Relaxed structures: Pnma Ru2Si(001) on I4/mcm Zr2Si(101)

5 cells of Ru2Si(001) on 4 of Zr2Si(101), with [100] along [1-1-1]; the film is strained by +4.3% and +2.1% in the plane and −2.9% along its normal. The learned potential PET-MAD placed the film on the substrate, for up to three pairs of terminations. DFT then relaxed up to 6 Å on each side of the interface, with the rest of the substrate held and the rest of the film rigid, and the same atoms of each slab alone.

The interface (80 Ru, 64 Si and 48 Zr atoms), relaxed in r2SCAN+rVV10:
192
Lattice="5.3747 0 0 -0.1802 20.8617 0 0 0 38.4" pbc="T T F"
Zr 0.395 3.161 6.529
Zr 1.694 8.377 6.529
Zr 2.992 13.592 6.529
Zr 4.291 18.808 6.529
Si 0.422 0.385 6.741
Si 1.72 5.601 6.741
Si 3.019 10.816 6.741
Si 4.317 16.032 6.741
Zr 3.122 1.077 7.226
Zr 4.421 6.293 7.226
Zr 0.345 11.508 7.226
Zr 1.644 16.724 7.226
Zr 3.167 3.783 8.431
Zr 4.465 8.998 8.431
Zr 0.389 14.214 8.431
Zr 1.688 19.429 8.431
Si 0.476 4.581 8.848
Si 1.775 9.796 8.848
Si 3.074 15.011 8.848
Si 4.372 20.227 8.848
Zr 0.58 1.792 9.208
Zr 1.879 7.008 9.208
Zr 3.177 12.223 9.208
Zr 4.476 17.439 9.208
Zr 3.154 1.128 10.523
Zr 4.452 6.343 10.523
Zr 0.376 11.559 10.523
Zr 1.675 16.774 10.523
Si 4.547 3.555 10.903
Si 0.471 8.771 10.903
Si 1.769 13.986 10.903
Si 3.068 19.202 10.903
Zr 1.858 4.331 11.289
Zr 3.156 9.546 11.289
Zr 4.455 14.762 11.289
Zr 0.379 19.977 11.289
Zr 0.536 1.743 12.49
Zr 3.156 12.168 12.639
Zr 4.447 17.393 12.568
Zr 1.872 6.993 12.665
Si 3.205 2.538 12.887
Si 1.772 18.159 12.936
Si 4.557 7.764 13.043
Si 0.476 12.935 13.003
Zr 1.853 15.371 13.347
Zr 3.131 20.57 13.308
Zr 4.646 4.968 13.379
Zr 0.587 10.152 13.431
Zr 0.307 19.906 14.546
Zr 1.884 4.337 14.634
Zr 4.42 14.721 14.616
Zr 3.178 9.535 14.787
Si 1.905 1.486 14.856
Si 0.449 17.174 15.005
Si 4.544 11.962 15.107
Zr 4.585 2.237 15.22
Si 3.277 6.764 15.174
Zr 3.113 17.932 15.369
Zr 0.608 7.524 15.534
Zr 1.844 12.696 15.488
Zr 2.993 20.596 16.624
Zr 4.654 4.911 16.725
Zr 1.881 15.411 16.701
Si 0.427 0.357 16.854
Si 4.58 16.187 16.866
Zr 0.509 10.218 16.982
Zr 1.862 2.691 17.321
Si 1.955 5.533 17.27
Si 3.177 10.858 17.277
Zr 4.538 13.57 17.524
Zr 0.404 18.566 17.543
Ru 4.476 2.183 17.787
Zr 3.431 8.082 17.843
Si 0.762 7.985 18.607
Si 1.442 12.228 18.612
Ru 3.2 16.599 18.749
Si 1.385 20.843 18.901
Ru 3.378 4.181 19.028
Si 0.525 16.253 19.036
Si 0.472 4.267 19.141
Ru 4.344 20.767 19.055
Ru 4.198 11.947 19.319
Ru 2.235 10.036 19.451
Ru 2.269 14.225 19.506
Ru 2.537 18.875 19.532
Ru 2.271 6.43 19.602
Ru 2.672 1.806 19.788
Ru 4.981 9.681 19.915
Ru 4.994 6.328 20.105
Ru 4.883 14.461 20.218
Ru 5.145 18.423 20.154
Ru 5.213 2.202 20.302
Si 3.635 8.155 21.053
Ru 1.013 12.216 21.081
Si 3.833 16.567 21.103
Ru 1.556 4.131 21.22
Ru 1.435 16.447 21.185
Ru 1.098 20.702 21.24
Si 3.958 4.159 21.272
Ru 1.305 8.2 21.3
Si 3.597 20.74 21.259
Si 3.408 12.491 21.386
Ru 3.026 10.281 22.14
Ru 3.058 18.636 22.213
Ru 3.281 2.004 22.314
Ru 3.126 6.167 22.292
Ru 3.032 14.549 22.297
Si 0.673 6.118 22.392
Si 0.559 10.291 22.405
Si 0.621 14.418 22.395
Si 0.68 18.544 22.433
Si 0.894 2.019 22.478
Ru 4.829 8.249 23.236
Ru 4.829 16.549 23.241
Ru 4.971 4.07 23.309
Ru 4.797 12.379 23.288
Ru 4.767 20.715 23.295
Ru 2.201 4.065 23.844
Ru 2.165 8.237 23.844
Ru 2.129 12.41 23.844
Ru 2.093 16.582 23.844
Ru 2.057 20.754 23.844
Si 3.386 1.953 24.682
Si 3.35 6.126 24.682
Si 3.314 10.298 24.682
Si 3.278 14.47 24.682
Si 3.242 18.643 24.682
Ru 0.438 1.977 24.824
Ru 0.402 6.15 24.824
Ru 0.365 10.322 24.824
Ru 0.33 14.494 24.824
Ru 0.293 18.667 24.824
Ru 4.079 4.031 25.853
Ru 4.043 8.203 25.853
Ru 4.007 12.375 25.853
Ru 3.971 16.548 25.853
Ru 3.935 20.72 25.853
Si 1.13 4.056 25.994
Si 1.094 8.229 25.994
Si 1.058 12.401 25.994
Si 1.022 16.573 25.994
Si 0.986 20.745 25.994
Ru 2.314 1.94 26.833
Ru 2.278 6.112 26.833
Ru 2.242 10.284 26.833
Ru 2.206 14.457 26.833
Ru 2.17 18.629 26.833
Ru 5.002 1.947 27.414
Ru 4.966 6.119 27.414
Ru 4.93 10.292 27.414
Ru 4.894 14.464 27.414
Ru 4.858 18.636 27.414
Si 3.752 4.037 28.219
Si 3.716 8.21 28.219
Si 3.68 12.382 28.219
Si 3.644 16.554 28.219
Si 3.608 20.727 28.219
Ru 1.331 4.029 28.488
Ru 1.295 8.201 28.488
Ru 1.259 12.374 28.488
Ru 1.223 16.546 28.488
Ru 1.187 20.718 28.488
Ru 3.116 1.949 29.369
Ru 3.08 6.121 29.369
Ru 3.044 10.294 29.369
Ru 3.008 14.466 29.369
Ru 2.972 18.638 29.369
Si 0.657 1.943 29.581
Si 0.621 6.115 29.581
Si 0.585 10.287 29.581
Si 0.549 14.46 29.581
Si 0.513 18.632 29.581
Ru 4.686 4.038 30.419
Ru 4.65 8.211 30.419
Ru 4.614 12.383 30.419
Ru 4.578 16.555 30.419
Ru 4.542 20.728 30.419
Ru 2.158 4.037 31.017
Ru 2.121 8.209 31.017
Ru 2.085 12.381 31.017
Ru 2.049 16.554 31.017
Ru 2.013 20.726 31.017
Si 4.092 1.939 31.59
Si 4.056 6.111 31.59
Si 4.02 10.284 31.59
Si 3.984 14.456 31.59
Si 3.948 18.628 31.59
Ru 1.107 1.955 31.893
Ru 1.071 6.128 31.893
Ru 1.035 10.3 31.893
Ru 0.999 14.472 31.893
Ru 0.963 18.645 31.893

The strained slab of Pnma Ru2Si(001) alone (80 Ru and 40 Si atoms), relaxed in r2SCAN+rVV10:
120
Lattice="5.3747 0 0 -0.1802 20.8617 0 0 0 25.92" pbc="T T F"
Ru 3.304 3.982 6.459
Ru 3.268 8.154 6.459
Ru 3.232 12.326 6.459
Ru 3.196 16.499 6.459
Ru 3.16 20.671 6.459
Si 0.466 3.989 6.562
Si 0.43 8.161 6.562
Si 0.394 12.333 6.562
Si 0.358 16.506 6.562
Si 0.322 20.678 6.562
Ru 2.146 1.898 7.2
Ru 2.11 6.07 7.2
Ru 2.074 10.242 7.2
Ru 2.038 14.414 7.2
Ru 2.002 18.587 7.2
Ru 4.994 1.895 7.646
Ru 4.958 6.067 7.646
Ru 4.921 10.24 7.646
Ru 4.885 14.412 7.646
Ru 4.849 18.584 7.646
Si 3.794 3.989 8.683
Si 3.758 8.161 8.683
Si 3.722 12.333 8.683
Si 3.686 16.506 8.683
Si 3.65 20.678 8.683
Ru 1.324 3.981 8.773
Ru 1.288 8.154 8.773
Ru 1.252 12.326 8.773
Ru 1.216 16.498 8.773
Ru 1.18 20.671 8.773
Ru 3.04 1.901 9.702
Ru 3.004 6.073 9.702
Ru 2.968 10.246 9.702
Ru 2.932 14.418 9.702
Ru 2.896 18.59 9.702
Si 0.603 1.895 9.888
Si 0.567 6.067 9.888
Si 0.531 10.24 9.888
Si 0.495 14.412 9.888
Si 0.459 18.584 9.888
Ru 4.842 3.983 10.782
Ru 4.806 8.155 10.782
Ru 4.769 12.327 10.782
Ru 4.734 16.5 10.782
Ru 4.697 20.672 10.782
Ru 2.155 3.988 11.357
Ru 2.119 8.16 11.357
Ru 2.083 12.333 11.357
Ru 2.047 16.505 11.357
Ru 2.011 20.677 11.357
Si 3.34 1.876 12.194
Si 3.304 6.048 12.194
Si 3.268 10.221 12.194
Si 3.232 14.393 12.194
Si 3.196 18.565 12.194
Ru 0.392 1.9 12.336
Ru 0.356 6.073 12.336
Ru 0.319 10.245 12.336
Ru 0.283 14.417 12.336
Ru 0.247 18.59 12.336
Ru 4.033 3.953 13.365
Ru 3.997 8.126 13.365
Ru 3.961 12.298 13.365
Ru 3.925 16.47 13.365
Ru 3.889 20.643 13.365
Si 1.084 3.979 13.507
Si 1.048 8.151 13.507
Si 1.012 12.324 13.507
Si 0.976 16.496 13.507
Si 0.94 20.668 13.507
Ru 2.268 1.863 14.345
Ru 2.232 6.035 14.345
Ru 2.196 10.207 14.345
Ru 2.16 14.38 14.345
Ru 2.124 18.552 14.345
Ru 4.956 1.87 14.927
Ru 4.92 6.042 14.927
Ru 4.884 10.214 14.927
Ru 4.848 14.387 14.927
Ru 4.812 18.559 14.927
Si 3.706 3.96 15.732
Si 3.67 8.132 15.732
Si 3.634 12.305 15.732
Si 3.598 16.477 15.732
Si 3.562 20.649 15.732
Ru 1.285 3.952 16
Ru 1.249 8.124 16
Ru 1.213 12.296 16
Ru 1.177 16.469 16
Ru 1.141 20.641 16
Ru 3.07 1.872 16.881
Ru 3.034 6.044 16.881
Ru 2.998 10.216 16.881
Ru 2.962 14.389 16.881
Ru 2.926 18.561 16.881
Si 0.611 1.865 17.093
Si 0.575 6.038 17.093
Si 0.539 10.21 17.093
Si 0.503 14.383 17.093
Si 0.467 18.555 17.093
Ru 4.64 3.961 17.931
Ru 4.604 8.133 17.931
Ru 4.568 12.306 17.931
Ru 4.532 16.478 17.931
Ru 4.496 20.65 17.931
Ru 2.111 3.959 18.53
Ru 2.075 8.132 18.53
Ru 2.039 12.304 18.53
Ru 2.003 16.477 18.53
Ru 1.967 20.649 18.53
Si 4.046 1.862 19.103
Si 4.01 6.034 19.103
Si 3.974 10.206 19.103
Si 3.938 14.379 19.103
Si 3.902 18.551 19.103
Ru 1.061 1.878 19.406
Ru 1.025 6.051 19.406
Ru 0.989 10.223 19.406
Ru 0.953 14.395 19.406
Ru 0.917 18.568 19.406
